Relaxed structures: In0.5625Ga0.4375As/In0.6875Ga0.3125As0.5P0.5 on InP(001)

Each layer is strained to the substrate's lattice, and an alloy is one quasirandom cell.

A superlattice of the two layers (As38Ga17In31P10), relaxed in r2SCAN:
96
Lattice="8.3226 0 0 0 8.3226 0 0 0 35.1351" pbc="T T T"
In 8.276 4.225 0.818
Ga 4.213 4.21 0.855
In 8.275 8.243 0.861
In 4.197 8.289 0.887
As 2.167 4.277 2.22
As 6.161 4.172 2.354
As 2.068 8.211 2.39
As 6.244 0.002 2.507
In 2.085 2.14 3.746
Ga 6.231 2.141 3.775
Ga 2.095 6.183 3.751
Ga 6.224 6.195 3.771
As 0 6.139 5.099
As 4.157 6.152 5.123
As 4.26 2.18 5.216
As 8.218 2.187 5.206
Ga 4.191 4.2 6.603
Ga 8.286 4.201 6.602
In 4.192 8.296 6.619
In 8.282 8.29 6.624
As 2.08 4.169 7.905
As 6.237 4.268 8.017
As 2.088 0.012 8.119
As 6.223 8.223 8.231
In 6.222 2.146 9.581
In 2.106 2.158 9.579
In 2.103 6.184 9.573
Ga 6.226 6.181 9.571
As 8.217 6.213 10.981
As 0.003 2.095 11.098
As 4.272 6.126 11.068
As 4.164 2.203 11.19
Ga 4.203 4.204 12.605
In 8.292 4.192 12.611
In 4.201 8.29 12.566
In 8.277 8.28 12.576
As 2.182 4.266 14.01
As 6.15 4.163 14.116
As 2.082 8.219 14.079
As 6.234 0.007 14.203
In 2.106 2.101 15.503
Ga 6.214 2.114 15.519
Ga 2.099 6.222 15.478
Ga 6.223 6.218 15.496
As 0.002 6.203 16.813
As 4.159 6.217 16.847
As 8.215 2.115 16.924
As 4.268 2.103 16.986
In 4.208 8.27 18.435
In 8.27 8.284 18.402
In 4.174 4.214 18.525
In 8.312 4.197 18.495
P 2.072 4.173 19.943
As 2.076 8.321 19.899
As 6.256 4.273 20.122
As 6.241 8.205 20.061
In 2.101 2.112 21.415
In 2.059 6.222 21.438
In 6.222 2.053 21.533
Ga 6.274 6.266 21.557
P 8.261 6.321 22.866
As 0.047 1.983 22.997
As 4.223 6.228 22.951
As 4.112 2.092 23.08
In 0.008 4.237 24.333
Ga 0.06 8.22 24.288
Ga 4.099 8.276 24.34
Ga 4.15 4.204 24.396
As 6.256 8.301 25.581
P 6.155 4.176 25.666
P 2.163 4.277 25.732
P 2.067 8.187 25.65
In 2.061 2.053 27.045
In 6.272 2.099 27.097
Ga 2.095 6.249 27.08
In 6.226 6.219 27.146
P 0.122 6.234 28.446
P 4.037 6.246 28.47
P 0.015 2.085 28.56
As 4.156 2.073 28.602
In 0.062 4.197 29.984
In 4.103 4.251 30.043
In 4.153 8.229 30.033
In 0.015 8.283 29.972
P 2.064 4.186 31.533
As 6.262 4.287 31.53
As 6.254 8.195 31.575
As 2.074 8.313 31.565
In 2.106 2.143 33.02
In 6.223 2.097 32.982
Ga 6.288 6.222 33.038
In 2.045 6.195 33.072
P 8.204 6.242 34.425
As 8.315 2.066 34.519
As 4.281 6.156 34.487
As 4.176 2.18 34.61
